Crystal record: LuAt3 (Cmcm)

This crystal was built from LaAt3 (Cmcm; itself a constructed crystal) by replacing La by Lu.

r2SCAN+D3(BJ): meta-GGA DFT (our DFT code), gave the structure
HSE06+D3(BJ): hybrid DFT (VASP), at the r2SCAN+D3(BJ) geometry
rVV10: plane-wave DFT (our DFT code), relaxed for itself

Computing times, on virtual CPUs of a shared AMD EPYC server
Method | k-points | One run
r2SCAN+D3(BJ) (our DFT code) | 9×9×4 | 2.4 min on 2 CPUs
r2SCAN+D3(BJ) (VASP) | 9×9×4 | not given
rVV10 (our DFT code) | 9×9×4 | 84 s on 8 CPUs
r2SCAN+D3(BJ)-ATM (our DFT code) | 9×9×4 | 2.5 min on 4 CPUs
mTASK (VASP) | 9×9×4 | not given
DD-r2SCANH (our DFT code) | 4×4×2 | 79 s on 6 CPUs
HSE06+D3(BJ) (VASP) | 4×4×2 | not given
One run is the wall time to compute the 8-atom cell from scratch, at fixed geometry with those k-points, plus any analysis of its bands, orbitals and charges, which differs between methods. One run of DD-r2SCANH (our DFT code) leaves out the run for its permittivity.

The cell's proportions changed by 22% as it relaxed. Spin-orbit coupling splits the 6p bands of At by 2 eV or more, so the gaps, masses and densities of states of a method without it are rough.

The crystal is orthorhombic (Cmcm). Its primitive cell in extended XYZ format, in Å:
8
Lattice="2.0113 -7.1228 0 2.0113 7.1228 0 0 0 11.7751" pbc="T T T"
Lu 2.011 -3.117 2.944
Lu 2.011 3.117 8.831
At 2.011 1.654 2.944
At 2.011 -1.654 8.831
At 2.011 -5.255 6.828
At 2.011 5.255 4.947
At 2.011 5.255 0.941
At 2.011 -5.255 10.835

Lu has 6 At at 3.09 to 3.10 Å.

At 0 K, r2SCAN+D3(BJ) finds no imaginary vibration at the zone centre, though r2SCAN+D3(BJ) in the program VASP finds a vibration that is very soft or unstable.

Property | r2SCAN+D3(BJ) | HSE06+D3(BJ) | rVV10
Band gap (eV) | 2.16 | 2.66 | 1.53
Formation energy (eV/atom) | −1.489 | n/a | −1.197
Volume per atom (Å³) | 42.17 | n/a | 41.46
Harmonic-mean electron mass (m_e) | 0.562 | n/a | n/a
Highest TO phonon at Γ (cm⁻¹) | 133 | n/a | 125

In r2SCAN+D3(BJ) the gap is indirect; the valence edge is mainly At p; the conduction edge is mainly Lu d. The hybrid HSE06+D3(BJ) in our DFT code has no result, as it relaxes the crystal to another structure.